Relaxed structures: P4/mmm TaRu(101) on Im-3m W(110)

1 cell of TaRu(101) on 2 of W(110), with [010] along [001]; the film is strained by +3.9% and −1.7% in the plane and −1.4% along its normal. The learned potential PET-MAD placed the film on the substrate, for up to three pairs of terminations. DFT then relaxed up to 6 Å on each side of the interface, with the rest of the substrate held and the rest of the film rigid, and the same atoms of each slab alone.

The interface (6 Ru, 6 Ta and 12 W atoms), relaxed in r2SCAN+rVV10:
24
Lattice="1.8238 2.5792 0 -3.6475 2.5792 0 0 0 38.4" pbc="T T F"
W -1.823 1.292 6.991
W 0.913 1.292 6.991
W 0.001 0.001 9.142
W -0.911 2.58 9.142
W -1.824 1.29 11.37
W 0.912 1.29 11.37
W -0.001 0.001 13.598
W -0.914 2.58 13.616
W -1.826 1.291 15.835
W 0.909 1.291 15.846
W -0.914 2.581 18.047
W -0.003 0.002 18.063
Ru -1.829 1.293 20.332
Ta 0.91 1.291 20.29
Ru -0.008 0.007 22.493
Ta -0.915 2.581 22.563
Ru 0.046 3.835 24.604
Ta -2.659 3.816 24.873
Ru -3.122 2.216 27.039
Ta -0.387 2.216 27.039
Ru -1.261 0.9 29.264
Ta -2.178 3.486 29.297
Ru -3.082 2.188 31.319
Ta -0.349 2.204 31.521

The strained slab of P4/mmm TaRu(101) alone (6 Ru and 6 Ta atoms), relaxed in r2SCAN+rVV10:
12
Lattice="1.8238 2.5792 0 -3.6475 2.5792 0 0 0 25.6" pbc="T T F"
Ta 0.537 1.554 7.111
Ru -2.194 1.554 7.375
Ru -0.376 0.269 9.379
Ta -1.285 2.846 9.384
Ru -2.166 1.534 11.518
Ta 0.599 1.513 11.724
Ru -3.594 2.545 13.902
Ta -0.858 2.545 13.902
Ru -1.733 1.228 16.128
Ta -2.649 3.815 16.161
Ru -3.554 2.516 18.183
Ta -0.821 2.533 18.385
